Relaxed structures: ZnTe/Hg0.1875Cd0.75Mg0.0625S0.75Se0.25 on InP(001)

Each layer is strained to the substrate's lattice, and an alloy is one quasirandom cell.

A superlattice of the two layers (Cd18Hg5MgS19Se5Te24Zn24), relaxed in r2SCAN:
96
Lattice="8.3226 0 0 0 8.3226 0 0 0 36.815" pbc="T T T"
Zn 4.163 0.001 0.776
Zn 4.162 4.162 0.771
Zn 8.314 4.222 0.791
Zn 8.313 8.262 0.793
Te 2.082 4.17 2.352
Te 6.234 4.17 2.36
Te 2.081 8.314 2.353
Te 6.234 8.314 2.363
Zn 2.073 2.083 3.914
Zn 6.242 2.083 3.921
Zn 2.091 6.241 3.933
Zn 6.226 6.241 3.939
Te 4.157 2.082 5.494
Te 8.321 2.082 5.5
Te 4.157 6.243 5.522
Te 8.321 6.243 5.5
Zn 4.159 0.01 7.083
Zn 8.321 0.002 7.077
Zn 4.159 4.153 7.083
Zn 8.321 4.162 7.077
Te 2.078 0.003 8.655
Te 6.241 0.003 8.654
Te 2.078 4.161 8.655
Te 6.242 4.161 8.654
Zn 2.081 2.082 10.23
Zn 6.241 2.082 10.23
Zn 2.082 6.243 10.227
Zn 6.241 6.243 10.228
Te 0.001 2.081 11.802
Te 4.161 2.081 11.807
Te 0.001 6.243 11.802
Te 4.161 6.243 11.807
Zn 0.003 0.002 13.377
Zn 4.161 0.001 13.384
Zn 0.002 4.161 13.375
Zn 4.162 4.162 13.382
Te 2.078 0.002 14.959
Te 6.247 0.002 14.955
Te 2.078 4.159 14.958
Te 6.247 4.159 14.955
Zn 2.071 2.078 16.543
Zn 6.256 2.077 16.537
Zn 2.063 6.245 16.535
Zn 6.262 6.245 16.53
Te 4.166 2.106 18.092
Te 8.322 2.098 18.112
Te 4.165 6.213 18.067
Te 8.321 6.219 18.11
Hg 4.167 8.307 19.894
Hg 8.315 8.32 19.944
Cd 4.174 4.174 19.963
Cd 8.31 4.157 19.988
S 2.088 4.175 21.409
S 2.094 8.306 21.44
S 6.234 4.173 21.451
S 6.228 8.31 21.462
Cd 2.124 2.085 22.855
Cd 6.195 2.077 22.901
Cd 2.07 6.233 22.911
Cd 6.254 6.246 22.948
Se 0.019 2.098 24.429
S 4.139 2.114 24.392
S 0.016 6.221 24.408
S 4.147 6.207 24.369
Hg 4.104 8.315 25.82
Cd 4.145 4.17 25.891
Cd 0.086 8.257 25.919
Cd 0.021 4.224 25.989
S 2.118 4.232 27.437
S 6.211 4.172 27.374
Se 6.233 8.315 27.398
S 2.109 8.26 27.454
Cd 2.137 2.087 28.828
Mg 2.161 6.241 28.84
Cd 6.184 2.147 28.902
Cd 6.184 6.179 28.929
Se 0.08 6.206 30.34
S 4.084 6.208 30.34
Se 0.018 2.109 30.401
S 4.14 2.11 30.398
Hg 4.149 8.298 31.822
Cd 4.135 4.183 31.877
Cd 0.013 4.179 32.019
Hg 0 8.297 31.97
S 2.12 4.183 33.427
S 6.194 4.189 33.38
S 2.122 8.3 33.415
S 6.191 8.296 33.389
Cd 2.159 2.076 34.833
Cd 6.157 2.083 34.804
Cd 2.098 6.247 34.911
Cd 6.22 6.24 34.891
Se 8.31 2.079 36.334
S 4.168 2.08 36.394
S 4.166 6.244 36.401
S 8.313 6.243 36.356
